Relaxed structures from a DFT study of the gas-phase ligand exchange WCl6 + AlI3 → WCl5I + AlClI2

They can include metastable forms and fragments. Learned potentials proposed many of the starting structures.

A free molecule (5 Cl, 1 I and 1 W atoms, singlet), relaxed in ωB97X-D3(BJ):
7
pbc="F F F"
W -0.021 -0.034 -0.001
Cl -1.207 -1.989 -0.054
Cl 0.268 -0.162 -2.255
Cl -0.32 0.074 2.253
Cl 1.897 -1.22 0.312
Cl -1.951 1.13 -0.313
I 1.334 2.201 0.058

The products' complex (1 Al, 6 Cl, 3 I and 1 W atoms, singlet), relaxed in ωB97X-D3(BJ):
11
pbc="F F F"
W 0.985 -1.318 0.433
Cl 1.643 -2.975 1.764
Cl 2.61 -1.781 -1.087
Cl -0.692 2.668 1.232
Cl -0.678 -0.69 1.773
Cl -0.48 -2.515 -0.801
Cl 0.333 0.45 -1.231
Al -1.398 1.857 -0.588
I -1.437 3.397 -2.5
I 2.448 0.57 1.392
I -3.334 0.336 -0.388

The reactants' complex (1 Al, 6 Cl, 3 I and 1 W atoms, singlet), relaxed in ωB97X-D3(BJ):
11
pbc="F F F"
W 1.675 0.191 0.03
Cl 2.543 1.011 -1.901
Cl -0.473 0.401 -1.184
Cl 1.228 2.293 0.699
Cl 1.699 -1.877 -0.856
Cl 0.588 -0.593 1.803
Cl 3.683 0.061 0.984
Al -2.417 -0.269 -0.06
I -1.982 -2.653 0.415
I -4.068 0.186 -1.818
I -2.474 1.249 1.888

An intermediate (1 Al, 6 Cl, 3 I and 1 W atoms, singlet), relaxed in ωB97X-D3(BJ):
11
pbc="F F F"
W 1.195 -0.223 0.823
Cl -1.319 0.727 0.71
Cl 1.473 1.53 -0.546
Cl 0.714 0.911 2.767
Cl 3.281 0.193 1.703
Cl 2.57 -1.851 -0.133
Cl 0.08 -1.964 1.748
Al -2.033 0.38 -1.354
I -0.06 -1.248 -1.57
I -1.736 2.352 -2.767
I -4.166 -0.807 -1.381
